Relaxed point defects in FeMo20Si42 (Immm)

Each is one defect in a periodic cell, named by the atoms that it adds and removes. Nearby atoms may have rearranged, and its site needn't be the most stable one. Unless it was free, the lattice is the bulk crystal's, which may come from another functional.

One interstitial H atom (Fe2HMo40Si84, net moment 3.3 μB), relaxed in r2SCAN with the lattice free:
127
Lattice="-1.6013 11.1985 -11.6954 0 22.397 0 6.4063 -22.397 -0.0001" pbc="T T T"
Si 0.001 9.639 -10.452
Si 3.204 9.639 -10.452
Si 0.001 12.75 -10.452
Si 3.204 12.751 -10.452
Si 3.205 -3.222 -10.393
Si 3.204 0.017 -10.392
Si 3.205 3.21 -10.409
Si 0.001 6.406 -10.411
Si 3.204 6.405 -10.411
Si 0.001 15.978 -10.407
Si 3.204 15.984 -10.409
Si 0.001 19.183 -10.406
Si 0.001 22.406 -10.405
Si 0.001 25.613 -10.407
Si 4.805 -11.201 -9.113
Si 4.805 -8.008 -9.101
Si 4.808 -4.808 -9.078
Si 4.807 -1.602 -9.073
Si 1.601 1.605 -9.075
Si 4.808 1.605 -9.075
Si 1.603 4.804 -9.081
Si 4.805 4.804 -9.081
Si 1.602 8.002 -9.102
Si 4.805 8.002 -9.102
Si 1.602 11.196 -9.113
Si 1.603 14.389 -9.101
Si 1.601 17.589 -9.078
Si 1.602 20.795 -9.073
Mo 3.204 -6.407 -7.802
Mo 3.204 -3.201 -7.795
Mo 3.204 -0.001 -7.787
Mo 3.204 3.198 -7.794
Mo 0.001 6.404 -7.8
Mo 3.204 6.404 -7.8
Mo 0 9.612 -7.829
Mo 3.204 9.612 -7.829
Mo 0.001 12.781 -7.83
Mo 3.204 12.782 -7.83
Mo 0.001 15.99 -7.802
Mo 0.001 19.196 -7.794
Mo 0.001 22.396 -7.787
Mo 0.001 25.596 -7.793
Si 4.806 -11.199 -6.527
Si 4.806 -8.003 -6.526
Si 4.806 -4.8 -6.511
Si 1.603 -1.602 -6.502
Si 4.807 -1.602 -6.502
Si 1.603 1.599 -6.503
Si 4.806 1.598 -6.503
Si 1.603 4.797 -6.513
Si 4.806 4.797 -6.513
Si 1.603 8.002 -6.526
Si 4.806 8.001 -6.526
Si 1.602 11.198 -6.528
Si 1.603 14.393 -6.526
Si 1.603 17.596 -6.511
Si 3.206 -6.395 -5.188
Si 3.204 -3.195 -5.173
Si 3.204 -0.003 -5.172
Si -0.001 3.188 -5.175
Si 3.206 3.188 -5.175
Si -0.002 6.393 -5.191
Si 3.207 6.393 -5.191
Si -0.003 9.597 -5.199
Si 3.207 9.597 -5.199
Si -0.002 12.802 -5.2
Si 3.207 12.802 -5.2
Si -0.001 16.002 -5.188
Si 0.001 19.202 -5.173
Si 0.001 22.394 -5.172
Mo 4.806 -14.403 -3.895
Mo 4.806 -11.196 -3.903
Mo 4.806 -7.997 -3.906
Mo 4.806 -4.793 -3.897
Mo 1.603 -1.586 -3.867
Mo 4.806 -1.586 -3.867
Mo 1.603 1.582 -3.867
Mo 4.806 1.582 -3.867
Mo 1.603 4.786 -3.899
Mo 4.806 4.789 -3.897
Mo 1.602 7.995 -3.907
Mo 1.602 11.2 -3.915
Mo 1.603 14.402 -3.908
Mo 1.603 17.604 -3.897
Si 3.183 -9.577 -2.632
Si 3.204 -6.391 -2.617
Si 3.204 -3.195 -2.596
Si 3.204 -0.004 -2.585
Si 0.002 3.186 -2.597
Si 3.204 3.186 -2.597
Si 0.022 6.374 -2.629
Si 3.183 6.374 -2.629
Si 0.025 9.596 -2.638
Si 3.18 9.596 -2.638
Si 0.022 12.82 -2.632
Si 0.002 16.006 -2.617
Si 0.001 19.202 -2.596
Si 0.001 22.393 -2.585
Si 4.805 -14.55 -1.323
Si 4.806 -11.052 -1.325
Si 4.806 -7.979 -1.288
Si 1.603 -4.792 -1.286
Si 4.806 -4.792 -1.286
Si 1.602 4.78 -1.284
Si 4.806 4.776 -1.288
Si 1.602 7.986 -1.289
Si 1.602 11.206 -1.29
Si 1.602 14.415 -1.284
Si 1.602 -1.56 -1.245
Si 4.806 -1.56 -1.245
Si 1.603 1.55 -1.244
Si 4.806 1.55 -1.245
H 4.806 -12.799 -0.902
Mo 3.202 -9.596 -0.001
Mo 3.204 -6.389 -0.001
Mo 3.204 -3.193 -0.001
Fe 0.001 -0.002 0
Fe 3.204 -0.002 0
Mo 0.001 3.19 -0.001
Mo 3.204 3.19 -0.001
Mo 0.003 6.385 -0.001
Mo 3.202 6.385 -0.001
Mo 0.007 9.596 0
Mo 3.198 9.596 0
Mo 0.003 12.801 -0.001
Mo 0.001 16.008 -0.001
Mo 0.001 19.204 0
